Relaxed structures from a DFT study of interstitial F at the coincidence interface of C54 TiSi2(001) with two sheets of graphene

They can include metastable forms and reference structures, such as a clean host or a free molecule. Learned potentials proposed many of the starting structures, and made any amorphous part.

A periodic cell (C48FSi42Ti21), relaxed in r2SCAN+rVV10 with the first 33 atoms held:
112
Lattice="7.103 4.1253 0 -7.1453 4.1253 0 0.7723 -0.3913 22.6461" pbc="T T T"
C 6.3 3.184 16.144
C 0.373 1.12 16.191
C 2.747 1.121 16.25
C -0.817 1.809 16.179
C 1.558 1.809 16.234
C 3.932 1.809 16.219
C -0.826 3.184 16.191
C 1.55 3.184 16.238
C 3.924 3.184 16.204
C -2.015 3.872 16.206
C 0.36 3.873 16.208
C 2.735 3.872 16.236
C 5.109 3.873 16.162
C 7.485 3.872 16.178
C -2.023 5.246 16.186
C 0.351 5.247 16.192
C 5.1 5.247 16.18
C -0.837 5.934 16.155
C 1.536 5.935 16.239
C 3.912 5.934 16.238
C 1.527 7.309 16.238
C -3.199 3.184 16.254
C -4.39 3.873 16.267
C 2.726 5.246 16.253
Ti 2.7 6.632 19.547
Si 2.602 1.173 19.602
Ti 0.351 2.51 19.553
Ti 5.094 2.506 19.554
Si -1.908 3.836 19.601
Si 2.838 3.839 19.601
Si 7.571 3.85 19.591
Si 0.211 5.307 19.597
Si 4.976 5.291 19.595
Ti 0.766 0.833 1.173
Si -1.583 2.216 1.18
Si 3.173 2.216 1.182
Si -4.036 3.573 1.174
Si 0.715 3.578 1.183
Si 5.473 3.572 1.176
Ti -1.629 4.957 1.18
Ti 3.12 4.958 1.171
Si 0.773 6.343 1.172
Si -0.45 1.515 3.289
Ti -2.81 2.895 3.294
Ti 1.941 2.897 3.3
Si -5.156 4.297 3.288
Si -0.408 4.288 3.306
Si 4.337 4.268 3.276
Si -2.859 5.615 3.303
Si 1.892 5.626 3.281
Ti -0.454 7.013 3.299
Si 1.915 1.498 5.43
Ti -0.455 2.89 5.426
Ti 4.326 2.894 5.406
Si -2.773 4.285 5.446
Si 1.939 4.321 5.418
Si 6.671 4.309 5.388
Si 4.299 5.582 5.378
Ti 1.918 7.02 5.388
Si -0.475 5.617 5.455
Si -3.859 2.3 7.422
Si -6.371 3.71 7.428
Si 3.035 3.43 7.455
Si -1.692 6.263 7.511
Si 0.75 2.282 7.55
Si -1.633 3.501 7.62
Ti -4.039 4.911 7.638
Ti 5.474 4.912 7.59
Ti 0.766 5.022 7.661
Si 3.152 4.831 9.369
Si -0.277 6.922 9.395
Si -4.952 2.945 9.469
Ti 0.86 0.949 9.69
Si 3.24 2.312 9.699
Si 0.63 3.479 9.666
Ti -1.715 4.927 9.698
Si -1.427 2.051 9.759
F -2.439 3.229 10.579
Ti 5.102 3.862 10.803
C 6.342 4.461 12.834
C -1.983 6.517 12.767
C -0.791 7.208 12.789
C 0.429 1.026 12.906
C 3.968 3.086 12.857
C -0.785 4.455 12.908
C 3.96 4.463 12.926
C -1.978 5.135 12.863
C 0.405 5.149 12.909
C 5.149 5.155 12.918
C 0.402 6.519 12.88
C 0.415 2.397 12.983
C 2.783 2.394 12.959
C -0.777 3.086 13.012
C 1.599 3.084 12.99
C -5.532 4.46 12.977
C -3.157 4.458 13.029
C 1.59 4.462 12.983
C -4.349 5.15 13.007
C 2.769 5.153 13.02
C 1.577 7.207 13
C -1.961 2.403 13.059
C -3.149 3.088 13.122
C 2.765 6.523 13.089
Si 1.553 1.841 21.707
Si -0.861 3.171 21.707
Si 3.887 3.17 21.705
Ti -3.228 4.567 21.659
Ti 1.521 4.567 21.659
Ti 6.272 4.567 21.668
Si -0.847 5.96 21.705
Si 3.906 5.961 21.697
Si 1.493 7.3 21.696

A periodic cell (C48FSi42Ti21), relaxed in r2SCAN+rVV10 with the first 33 atoms held:
112
Lattice="7.103 4.1253 0 -7.1453 4.1253 0 0.7723 -0.3913 22.6461" pbc="T T T"
C 6.3 3.184 16.144
C 0.373 1.12 16.191
C 2.747 1.121 16.25
C -0.817 1.809 16.179
C 1.558 1.809 16.234
C 3.932 1.809 16.219
C -0.826 3.184 16.191
C 1.55 3.184 16.238
C 3.924 3.184 16.204
C -2.015 3.872 16.206
C 0.36 3.873 16.208
C 2.735 3.872 16.236
C 5.109 3.873 16.162
C 7.485 3.872 16.178
C -2.023 5.246 16.186
C 0.351 5.247 16.192
C 5.1 5.247 16.18
C -0.837 5.934 16.155
C 1.536 5.935 16.239
C 3.912 5.934 16.238
C 1.527 7.309 16.238
C -3.199 3.184 16.254
C -4.39 3.873 16.267
C 2.726 5.246 16.253
Ti 2.7 6.632 19.547
Si 2.602 1.173 19.602
Ti 0.351 2.51 19.553
Ti 5.094 2.506 19.554
Si -1.908 3.836 19.601
Si 2.838 3.839 19.601
Si 7.571 3.85 19.591
Si 0.211 5.307 19.597
Si 4.976 5.291 19.595
Ti 0.769 0.832 1.173
Si -1.575 2.211 1.18
Si 3.173 2.213 1.174
Si -4.031 3.576 1.174
Si 0.715 3.579 1.176
Si 5.468 3.576 1.183
Ti -1.627 4.957 1.174
Ti 3.122 4.96 1.177
Si 0.776 6.342 1.177
Si -0.45 1.5 3.296
Ti -2.804 2.891 3.286
Ti 1.946 2.907 3.284
Si -5.154 4.283 3.293
Si -0.406 4.291 3.298
Si 4.343 4.298 3.296
Si -2.85 5.62 3.288
Si 1.893 5.632 3.299
Ti -0.452 7.015 3.301
Si 1.913 1.518 5.381
Ti -0.454 2.888 5.407
Ti 4.325 2.896 5.381
Si -2.76 4.282 5.4
Si 1.95 4.312 5.431
Si 6.695 4.279 5.427
Si -0.458 5.623 5.448
Si 4.252 5.625 5.448
Ti 1.927 7.024 5.433
Si 0.762 2.252 7.506
Si 3.096 3.498 7.479
Si -6.294 3.728 7.511
Ti -3.984 5.024 7.507
Si -1.687 6.282 7.5
Si -3.965 2.351 7.621
Si -1.661 3.486 7.574
Ti 5.484 4.91 7.575
Ti 0.738 4.995 7.621
Si -0.293 6.928 9.336
Si 3.045 4.929 9.427
Si 0.59 3.443 9.573
Ti 0.754 0.963 9.729
Si 3.17 2.285 9.719
Ti -1.74 4.896 9.685
Si -1.648 2.219 9.764
Si -4.13 3.939 9.769
Ti 5.099 3.903 10.747
F 2.223 5.572 10.707
C 6.372 4.471 12.732
C -1.955 6.532 12.71
C -0.757 7.216 12.736
C 0.465 1.037 12.815
C -0.75 4.467 12.832
C -1.948 5.146 12.762
C -1.934 2.414 12.942
C 0.448 2.408 12.909
C -0.748 3.095 12.892
C 3.998 3.099 12.872
C 5.174 5.161 12.862
C 0.433 6.528 12.91
C 2.814 2.405 12.992
C 1.628 3.096 13.044
C -5.501 4.468 12.962
C -3.127 4.467 12.953
C 3.989 4.473 12.997
C -4.317 5.161 13.001
C 0.436 5.158 12.965
C -3.119 3.097 13.07
C 1.617 4.471 13.132
C 1.607 7.217 13.059
C 2.803 5.159 13.197
C 2.796 6.534 13.19
Si 1.551 1.839 21.706
Si -0.858 3.169 21.705
Si 3.889 3.172 21.706
Ti -3.228 4.567 21.658
Ti 1.522 4.569 21.656
Ti 6.272 4.566 21.667
Si -0.845 5.965 21.706
Si 3.906 5.959 21.698
Si 1.49 7.299 21.698

A periodic cell (C48FSi42Ti21), relaxed in r2SCAN+rVV10 with the first 33 atoms held:
112
Lattice="7.103 4.1253 0 -7.1453 4.1253 0 0.7723 -0.3913 22.6461" pbc="T T T"
C 6.3 3.184 16.144
C 0.373 1.12 16.191
C 2.747 1.121 16.25
C -0.817 1.809 16.179
C 1.558 1.809 16.234
C 3.932 1.809 16.219
C -0.826 3.184 16.191
C 1.55 3.184 16.238
C 3.924 3.184 16.204
C -2.015 3.872 16.206
C 0.36 3.873 16.208
C 2.735 3.872 16.236
C 5.109 3.873 16.162
C 7.485 3.872 16.178
C -2.023 5.246 16.186
C 0.351 5.247 16.192
C 5.1 5.247 16.18
C -0.837 5.934 16.155
C 1.536 5.935 16.239
C 3.912 5.934 16.238
C 1.527 7.309 16.238
C -3.199 3.184 16.254
C -4.39 3.873 16.267
C 2.726 5.246 16.253
Ti 2.7 6.632 19.547
Si 2.602 1.173 19.602
Ti 0.351 2.51 19.553
Ti 5.094 2.506 19.554
Si -1.908 3.836 19.601
Si 2.838 3.839 19.601
Si 7.571 3.85 19.591
Si 0.211 5.307 19.597
Si 4.976 5.291 19.595
Ti 0.766 0.819 1.161
Si -1.585 2.202 1.168
Si 3.171 2.202 1.169
Si -4.038 3.562 1.161
Si 0.716 3.565 1.172
Si 5.475 3.559 1.164
Ti -1.63 4.944 1.169
Ti 3.12 4.945 1.157
Si 0.771 6.328 1.161
Si -0.451 1.492 3.272
Ti -2.813 2.874 3.274
Ti 1.938 2.876 3.285
Si 4.333 4.246 3.257
Si -5.16 4.277 3.273
Si -0.413 4.268 3.289
Si -2.863 5.593 3.284
Si 1.892 5.607 3.263
Ti -0.457 6.99 3.281
Si 4.3 5.557 5.348
Si 1.92 1.482 5.414
Ti -0.455 2.867 5.396
Ti 4.329 2.87 5.382
Si -2.773 4.264 5.423
Si 1.927 4.297 5.4
Si 6.673 4.279 5.366
Si -0.483 5.595 5.439
Ti 1.918 6.992 5.368
Si -3.846 2.285 7.386
Si 3.052 3.431 7.427
Si 0.739 7.802 7.415
Si 0.734 2.261 7.512
Si -1.693 6.245 7.502
Si -1.646 3.458 7.598
Ti -4.035 4.902 7.613
Ti 5.492 4.87 7.561
Ti 0.748 5.001 7.634
Si 3.173 4.903 9.314
Si -0.314 6.925 9.406
Si -4.93 2.982 9.454
Ti 0.894 0.941 9.627
Si -1.358 2.116 9.719
Si 3.227 2.402 9.653
Si 0.661 3.466 9.65
Ti -1.683 4.813 9.679
Ti 5.069 4.022 10.779
F -2.926 4.174 10.87
C -0.794 0.533 12.781
C 0.401 1.223 12.847
C 6.317 3.276 12.811
C -1.988 1.23 12.879
C 0.38 2.594 12.937
C 5.129 2.582 12.911
C 3.935 3.278 12.907
C 1.557 4.659 12.94
C 3.927 4.659 12.889
C 0.367 5.345 12.94
C 0.369 6.715 12.891
C 1.584 0.533 12.982
C 2.75 2.587 13.004
C -5.556 3.278 12.999
C -0.812 3.281 13.035
C 1.565 3.28 12.955
C -0.82 4.655 13.042
C 2.736 5.352 12.973
C 2.764 1.219 13.126
C -4.369 2.593 13.103
C -1.998 2.599 13.078
C -2.01 5.341 13.117
C -3.181 3.279 13.231
C -3.19 4.658 13.26
Si 1.547 1.83 21.701
Si -0.862 3.16 21.7
Si 3.884 3.158 21.699
Ti -3.233 4.556 21.651
Ti 1.517 4.555 21.652
Ti 6.267 4.556 21.662
Si -0.853 5.948 21.699
Si 3.9 5.95 21.691
Si 1.49 7.29 21.689

A periodic cell (C48FSi42Ti21), relaxed in r2SCAN+rVV10 with the first 33 atoms held:
112
Lattice="7.103 4.1253 0 -7.1453 4.1253 0 0.7723 -0.3913 22.6461" pbc="T T T"
C 6.3 3.184 16.144
C 0.373 1.12 16.191
C 2.747 1.121 16.25
C -0.817 1.809 16.179
C 1.558 1.809 16.234
C 3.932 1.809 16.219
C -0.826 3.184 16.191
C 1.55 3.184 16.238
C 3.924 3.184 16.204
C -2.015 3.872 16.206
C 0.36 3.873 16.208
C 2.735 3.872 16.236
C 5.109 3.873 16.162
C 7.485 3.872 16.178
C -2.023 5.246 16.186
C 0.351 5.247 16.192
C 5.1 5.247 16.18
C -0.837 5.934 16.155
C 1.536 5.935 16.239
C 3.912 5.934 16.238
C 1.527 7.309 16.238
C -3.199 3.184 16.254
C -4.39 3.873 16.267
C 2.726 5.246 16.253
Ti 2.7 6.632 19.547
Si 2.602 1.173 19.602
Ti 0.351 2.51 19.553
Ti 5.094 2.506 19.554
Si -1.908 3.836 19.601
Si 2.838 3.839 19.601
Si 7.571 3.85 19.591
Si 0.211 5.307 19.597
Si 4.976 5.291 19.595
Ti 0.757 0.815 1.171
Si -1.586 2.195 1.175
Si 3.16 2.197 1.171
Si -4.044 3.558 1.169
Si 0.705 3.56 1.175
Si 5.46 3.557 1.178
Ti -1.638 4.94 1.171
Ti 3.11 4.942 1.174
Si 0.762 6.326 1.175
Si -0.469 1.474 3.292
Ti -2.821 2.861 3.28
Ti 1.93 2.878 3.284
Si -5.168 4.261 3.288
Si -0.425 4.265 3.292
Si 4.33 4.263 3.289
Si -2.87 5.595 3.281
Si 1.878 5.606 3.29
Ti -0.469 6.994 3.302
Si 1.881 1.482 5.383
Ti -0.456 2.864 5.403
Ti 4.295 2.867 5.392
Si -2.776 4.248 5.377
Si 1.927 4.289 5.418
Si 6.667 4.261 5.44
Si -0.479 5.599 5.443
Si 4.26 5.579 5.427
Ti 1.897 6.99 5.415
Si 0.74 2.226 7.53
Si -3.937 2.329 7.526
Si -1.648 3.481 7.533
Si 3.066 3.461 7.475
Ti -4 4.939 7.489
Si -1.704 6.252 7.484
Si 0.781 7.789 7.513
Ti 5.458 4.889 7.633
Ti 0.722 4.967 7.617
Si 3.096 4.938 9.371
Si -0.297 6.868 9.351
Si 2.737 2.16 9.522
Si 0.487 3.472 9.611
Ti -1.791 4.873 9.602
Ti 0.639 0.921 9.746
Si -4.27 3.671 9.678
Si -1.648 2.284 9.78
F 4.102 2.178 10.634
Ti 5.177 4.111 10.8
C -0.668 0.607 12.723
C -1.866 1.301 12.837
C 0.528 1.302 12.763
C 1.707 0.611 12.921
C -1.873 2.679 12.922
C 0.509 2.673 12.859
C -0.686 3.361 12.903
C 6.443 3.355 12.851
C 0.491 6.792 12.919
C -4.248 2.672 13.048
C 5.258 2.671 12.977
C -5.433 3.357 12.974
C -3.057 3.36 13.048
C 1.688 3.358 12.991
C 4.061 3.362 13.02
C -0.694 4.732 12.958
C 1.68 4.734 13.014
C 4.054 4.737 12.97
C -1.882 5.419 13.024
C 0.494 5.423 12.963
C 2.861 5.427 13.033
C 2.885 1.298 13.063
C 2.874 2.669 13.057
C -3.068 4.732 13.085
Si 1.544 1.825 21.705
Si -0.867 3.154 21.703
Si 3.881 3.158 21.703
Ti -3.236 4.552 21.655
Ti 1.513 4.554 21.656
Ti 6.263 4.551 21.665
Si -0.854 5.949 21.704
Si 3.898 5.944 21.697
Si 1.483 7.286 21.696

A slab (C48Si42Ti21), relaxed in r2SCAN+rVV10 with the first 33 atoms held:
111
Lattice="7.103 4.1253 0 -7.1453 4.1253 0 0 0 32.85" pbc="T T F"
C 0.373 1.12 9.804
C -0.817 1.809 9.791
C 1.558 1.809 9.846
C -0.826 3.184 9.804
C 3.924 3.184 9.816
C -2.015 3.872 9.819
C 0.36 3.873 9.82
C 2.735 3.872 9.849
C 5.11 3.873 9.774
C -2.023 5.245 9.799
C 0.351 5.247 9.805
C 5.1 5.247 9.793
C -3.213 5.934 9.832
C -0.837 5.934 9.768
C -0.846 7.309 9.757
C 0.34 7.997 9.791
C -3.199 3.184 9.867
C 1.55 3.184 9.85
C -4.389 3.873 9.88
C -4.398 5.246 9.863
C 2.726 5.246 9.866
C 1.536 5.935 9.852
C 3.913 5.934 9.851
C 1.527 7.309 9.851
Ti 0.351 2.51 13.165
Si -1.908 3.836 13.214
Si 2.838 3.839 13.213
Si -4.543 5.298 13.215
Si 0.211 5.307 13.21
Si 4.976 5.292 13.207
Ti -2.052 6.631 13.166
Ti 2.7 6.632 13.16
Si 0.426 7.975 13.204
C -0.752 1.749 6.481
C 1.623 1.749 6.5
C -1.942 2.438 6.488
C 0.433 2.438 6.49
C 2.808 2.438 6.501
C -4.325 3.812 6.509
C -1.95 3.812 6.49
C 0.425 3.812 6.49
C 2.8 3.812 6.5
C 5.174 3.812 6.475
C -5.514 4.5 6.5
C -3.139 4.5 6.5
C -0.765 4.5 6.481
C 1.61 4.5 6.499
C 3.985 4.5 6.491
C 6.359 4.501 6.473
C -3.148 5.875 6.494
C -0.773 5.875 6.474
C 1.602 5.875 6.5
C 3.976 5.875 6.498
C -1.963 6.563 6.476
C 0.412 6.563 6.482
C 2.787 6.563 6.508
C 0.404 7.937 6.482
Si 1.555 1.844 15.323
Si -0.859 3.172 15.323
Si 3.89 3.173 15.323
Ti -3.225 4.57 15.273
Ti 1.524 4.571 15.278
Ti 6.274 4.568 15.286
Si -0.841 5.966 15.324
Si 3.909 5.964 15.315
Si 1.49 7.3 15.316
Si -0.798 1.823 17.447
Si -3.257 3.186 17.436
Ti -5.601 4.572 17.44
Ti -0.85 4.567 17.448
Ti 3.899 4.569 17.441
Si -3.196 5.951 17.446
Si 1.554 5.956 17.449
Si 1.493 3.19 17.454
Si -0.897 7.309 17.453
Si 0.328 1.119 19.568
Ti -2.029 2.512 19.553
Ti 2.726 2.511 19.57
Si -4.377 3.903 19.551
Si 0.371 3.902 19.586
Si 5.124 3.901 19.561
Si -2.075 5.236 19.569
Si 2.674 5.228 19.561
Ti 0.326 6.625 19.582
Ti 0.345 2.499 21.707
Si -1.988 3.907 21.694
Si 2.764 3.919 21.734
Si -4.436 5.219 21.682
Si 0.297 5.236 21.748
Si 5.029 5.23 21.673
Ti -2.04 6.632 21.683
Ti 2.686 6.63 21.655
Si 0.339 8.024 21.698
Si -3.149 1.993 23.734
Si 1.638 1.877 23.813
Si -5.53 3.259 23.783
Ti 6.259 4.592 23.822
Si -0.858 3.128 23.86
Si 3.934 3.097 23.885
Ti -3.191 4.611 23.867
Ti 1.533 4.581 23.917
Si -0.883 5.995 23.898
Si 3.599 4.748 25.64
Si 0.804 6.302 25.77
Si 1.263 2.997 25.901
Ti -0.963 4.431 25.972
Ti -5.651 4.606 25.965
Si -0.893 1.765 26.126
Si -3.374 3.246 26.078
Ti 5.649 3.288 26.136
Si -3.33 5.637 26.358

A slab (C48FSi42Ti21), relaxed in r2SCAN+rVV10 with the first 33 atoms held:
112
Lattice="7.103 4.1253 0 -7.1453 4.1253 0 0 0 32.85" pbc="T T F"
C 0.373 1.12 9.804
C -0.817 1.809 9.791
C 1.558 1.809 9.846
C -0.826 3.184 9.804
C 1.55 3.184 9.85
C 3.924 3.184 9.816
C -2.015 3.872 9.819
C 0.36 3.873 9.82
C 2.735 3.872 9.849
C 5.109 3.873 9.774
C -2.023 5.246 9.799
C 0.351 5.247 9.805
C 5.1 5.247 9.793
C -3.213 5.934 9.832
C -0.837 5.934 9.768
C -0.845 7.309 9.757
C 0.34 7.997 9.791
C -3.199 3.184 9.867
C -4.39 3.873 9.879
C -4.398 5.246 9.863
C 2.726 5.246 9.866
C 1.536 5.935 9.852
C 3.912 5.934 9.851
C 1.527 7.309 9.851
Ti 0.351 2.51 13.166
Si -1.908 3.836 13.214
Si 2.838 3.839 13.213
Si -4.543 5.298 13.215
Si 0.211 5.307 13.21
Si 4.976 5.291 13.208
Ti -2.051 6.631 13.166
Ti 2.7 6.632 13.16
Si 0.426 7.975 13.204
C -0.707 0.461 6.483
C -3.09 1.835 6.496
C -0.715 1.835 6.491
C 1.66 1.835 6.511
C -4.279 2.524 6.508
C -1.904 2.523 6.49
C 0.47 2.523 6.505
C 2.845 2.524 6.504
C -6.662 3.897 6.495
C -4.288 3.897 6.509
C -1.913 3.897 6.489
C 0.462 3.897 6.503
C 2.836 3.897 6.503
C 5.211 3.897 6.476
C -5.477 4.586 6.51
C -3.102 4.586 6.496
C -0.728 4.586 6.488
C 1.647 4.586 6.508
C 4.022 4.586 6.489
C -3.111 5.96 6.49
C -0.736 5.96 6.481
C 1.639 5.96 6.507
C -1.926 6.649 6.476
C 0.449 6.649 6.494
Si 1.554 1.844 15.322
Si -0.858 3.172 15.322
Si 3.891 3.175 15.322
Ti -3.225 4.569 15.275
Ti 1.524 4.573 15.278
Ti 6.274 4.569 15.285
Si -0.841 5.968 15.323
Si 3.91 5.965 15.317
Si 1.49 7.301 15.316
Si -0.8 1.826 17.447
Si -3.256 3.186 17.44
Si 1.492 3.192 17.45
Ti -5.6 4.572 17.441
Ti -0.85 4.569 17.442
Ti 3.899 4.57 17.444
Si -3.198 5.951 17.443
Si 1.554 5.957 17.449
Si -0.898 7.311 17.453
Si 0.323 1.117 19.563
Ti -2.029 2.51 19.558
Ti 2.721 2.51 19.561
Si -4.377 3.902 19.56
Si 0.371 3.909 19.579
Si 5.122 3.898 19.566
Si -2.075 5.244 19.561
Si 2.673 5.233 19.567
Ti 0.326 6.628 19.58
Ti 0.351 2.503 21.695
Si -6.762 3.906 21.694
Si -2.009 3.914 21.669
Si 2.778 3.912 21.706
Si -4.449 5.234 21.683
Si 0.303 5.245 21.741
Si 5.038 5.233 21.69
Ti -2.033 6.629 21.696
Ti 2.692 6.636 21.676
Si 1.573 1.853 23.843
Si -3.144 1.99 23.777
Si -0.84 3.241 23.781
Si -5.574 3.262 23.799
Ti -3.216 4.598 23.832
Ti 6.253 4.594 23.832
Si 3.921 3.069 23.858
Ti 1.58 4.563 23.882
Si -0.854 6.036 23.934
Si 3.656 4.639 25.664
Si -1.002 1.987 25.816
Si 1.031 6.159 25.771
Si 1.337 3.034 25.952
Ti -0.915 4.5 25.971
Si -3.351 3.297 26.07
Ti -5.667 4.58 26.075
Si -3.243 5.716 26.239
Ti -1.234 7.468 26.284
F -7.057 4.168 27.564

A slab (C48FSi42Ti21), relaxed in r2SCAN+rVV10 with the first 33 atoms held:
112
Lattice="7.103 4.1253 0 -7.1453 4.1253 0 0 0 32.85" pbc="T T F"
C 0.373 1.12 9.804
C -0.817 1.809 9.791
C 1.558 1.809 9.846
C -0.826 3.184 9.804
C 1.55 3.184 9.85
C 3.924 3.184 9.816
C -2.015 3.872 9.819
C 0.36 3.873 9.82
C 2.735 3.872 9.849
C 5.109 3.873 9.774
C -2.023 5.246 9.799
C 0.351 5.247 9.805
C 5.1 5.247 9.793
C -3.213 5.934 9.832
C -0.837 5.934 9.768
C -0.845 7.309 9.757
C 0.34 7.997 9.791
C -3.199 3.184 9.867
C -4.39 3.873 9.879
C -4.398 5.246 9.863
C 2.726 5.246 9.866
C 1.536 5.935 9.852
C 3.912 5.934 9.851
C 1.527 7.309 9.851
Ti 0.351 2.51 13.166
Si -1.908 3.836 13.214
Si 2.838 3.839 13.213
Si -4.543 5.298 13.215
Si 0.211 5.307 13.21
Si 4.976 5.291 13.208
Ti -2.051 6.631 13.166
Ti 2.7 6.632 13.16
Si 0.426 7.975 13.204
C -0.693 0.475 6.468
C -3.076 1.849 6.49
C -0.701 1.849 6.474
C 1.673 1.849 6.489
C -4.266 2.538 6.497
C -1.891 2.538 6.48
C 0.484 2.538 6.481
C 2.859 2.538 6.49
C -6.649 3.912 6.475
C -4.274 3.912 6.497
C -1.899 3.912 6.479
C 0.475 3.912 6.479
C 2.85 3.912 6.491
C 5.225 3.912 6.47
C -5.463 4.601 6.489
C -3.089 4.601 6.488
C -0.714 4.601 6.471
C 1.661 4.601 6.488
C 4.036 4.601 6.484
C -3.097 5.974 6.483
C -0.722 5.974 6.466
C 1.652 5.974 6.489
C -1.912 6.663 6.468
C 0.463 6.663 6.474
Si 1.554 1.843 15.322
Si -0.858 3.172 15.322
Si 3.891 3.174 15.323
Ti -3.225 4.57 15.275
Ti 1.524 4.572 15.277
Ti 6.274 4.568 15.285
Si -0.841 5.967 15.324
Si 3.909 5.964 15.315
Si 1.491 7.3 15.315
Si -0.798 1.823 17.446
Si -3.254 3.186 17.436
Ti -5.601 4.571 17.439
Ti -0.85 4.568 17.445
Ti 3.9 4.57 17.442
Si -3.198 5.951 17.447
Si 1.553 5.957 17.447
Si 1.492 3.19 17.453
Si -0.897 7.31 17.453
Si -4.376 3.901 19.549
Si 0.327 1.121 19.567
Ti -2.027 2.509 19.551
Ti 2.727 2.515 19.569
Si 0.373 3.903 19.582
Si 5.126 3.9 19.565
Si -2.075 5.238 19.569
Si 2.67 5.228 19.562
Ti 0.326 6.625 19.578
Ti 0.34 2.508 21.708
Si -1.979 3.906 21.684
Si 2.767 3.924 21.73
Si -4.436 5.229 21.666
Si 5.033 5.23 21.682
Ti -2.038 6.629 21.694
Ti 2.695 6.633 21.658
Si 0.331 8.016 21.695
Si 0.299 5.236 21.751
Si -3.129 2.019 23.744
Si 1.628 1.873 23.79
Si -5.515 3.293 23.752
Ti -3.198 4.613 23.839
Ti 6.271 4.59 23.828
Si 3.952 3.098 23.901
Si -0.86 3.155 23.895
Ti 1.548 4.588 23.918
Si -0.902 5.95 23.921
Si 3.598 4.769 25.638
Si 0.791 6.333 25.692
Si 1.329 2.979 25.867
Ti -5.65 4.617 25.953
Si -0.856 1.77 26.096
Si -3.385 3.287 26.063
Ti 5.616 3.295 26.139
Ti -0.948 4.415 26.284
Si -3.363 5.704 26.289
F -0.603 4.507 28.041

A slab (C48FSi42Ti21), relaxed in r2SCAN+rVV10 with the first 33 atoms held:
112
Lattice="7.103 4.1253 0 -7.1453 4.1253 0 0 0 32.85" pbc="T T F"
C 0.373 1.12 9.804
C -0.817 1.809 9.791
C 1.558 1.809 9.846
C -0.826 3.184 9.804
C 1.55 3.184 9.85
C 3.924 3.184 9.816
C -2.015 3.872 9.819
C 0.36 3.873 9.82
C 2.735 3.872 9.849
C 5.109 3.873 9.774
C -2.023 5.246 9.799
C 0.351 5.247 9.805
C 5.1 5.247 9.793
C -3.213 5.934 9.832
C -0.837 5.934 9.768
C -0.845 7.309 9.757
C 0.34 7.997 9.791
C -3.199 3.184 9.867
C -4.39 3.873 9.879
C -4.398 5.246 9.863
C 2.726 5.246 9.866
C 1.536 5.935 9.852
C 3.912 5.934 9.851
C 1.527 7.309 9.851
Ti 0.351 2.51 13.166
Si -1.908 3.836 13.214
Si 2.838 3.839 13.213
Si -4.543 5.298 13.215
Si 0.211 5.307 13.21
Si 4.976 5.291 13.208
Ti -2.051 6.631 13.166
Ti 2.7 6.632 13.16
Si 0.426 7.975 13.204
C -0.731 0.472 6.471
C -3.114 1.846 6.498
C -0.739 1.846 6.477
C 1.636 1.846 6.496
C -4.303 2.534 6.506
C -1.928 2.534 6.486
C 0.446 2.534 6.485
C 2.821 2.534 6.498
C -6.686 3.908 6.478
C -4.311 3.908 6.506
C -1.937 3.908 6.485
C 0.438 3.908 6.484
C 2.813 3.908 6.498
C 5.187 3.908 6.473
C -5.501 4.597 6.496
C -3.126 4.597 6.497
C -0.752 4.597 6.475
C 1.623 4.597 6.495
C 3.998 4.597 6.491
C -3.135 5.971 6.49
C -0.76 5.971 6.469
C 1.615 5.971 6.495
C -1.95 6.66 6.473
C 0.425 6.66 6.477
Si 1.554 1.844 15.322
Si -0.858 3.173 15.322
Si 3.891 3.173 15.323
Ti -3.225 4.569 15.274
Ti 1.524 4.572 15.277
Ti 6.274 4.568 15.286
Si -0.841 5.967 15.323
Si 3.909 5.963 15.315
Si 1.491 7.3 15.315
Si -0.798 1.825 17.448
Si -3.255 3.186 17.438
Ti -5.6 4.573 17.438
Ti -0.849 4.568 17.446
Ti 3.901 4.569 17.442
Si -3.196 5.95 17.444
Si 1.555 5.956 17.448
Si 1.492 3.191 17.452
Si -0.895 7.309 17.452
Si 0.327 1.122 19.567
Ti -2.028 2.51 19.556
Ti 2.727 2.515 19.562
Si -4.375 3.906 19.55
Si 0.373 3.904 19.586
Si 5.127 3.898 19.565
Si -2.072 5.239 19.569
Si 2.674 5.23 19.561
Ti 0.329 6.628 19.579
Ti 0.352 2.497 21.712
Si -6.756 3.9 21.698
Si -1.99 3.905 21.68
Si 2.762 3.917 21.724
Si -4.446 5.228 21.674
Si 0.306 5.247 21.741
Si 5.031 5.227 21.681
Ti -2.044 6.632 21.696
Ti 2.686 6.637 21.656
Si -3.166 1.998 23.743
Si 1.627 1.862 23.848
Si -5.513 3.318 23.79
Ti -3.178 4.617 23.838
Ti 6.267 4.579 23.823
Si -0.843 3.134 23.853
Si 3.922 3.11 23.899
Ti 1.539 4.588 23.895
Si -0.875 5.995 23.888
Si 3.529 4.756 25.666
Si 0.807 6.309 25.703
Si 1.26 3.034 25.924
Si -0.989 1.843 26.001
Si -3.343 3.242 26.041
Ti -0.949 4.445 25.974
Ti 5.627 3.329 26.142
Ti -5.645 4.608 26.28
Si -3.277 5.634 26.319
F -6.063 4.451 28.023
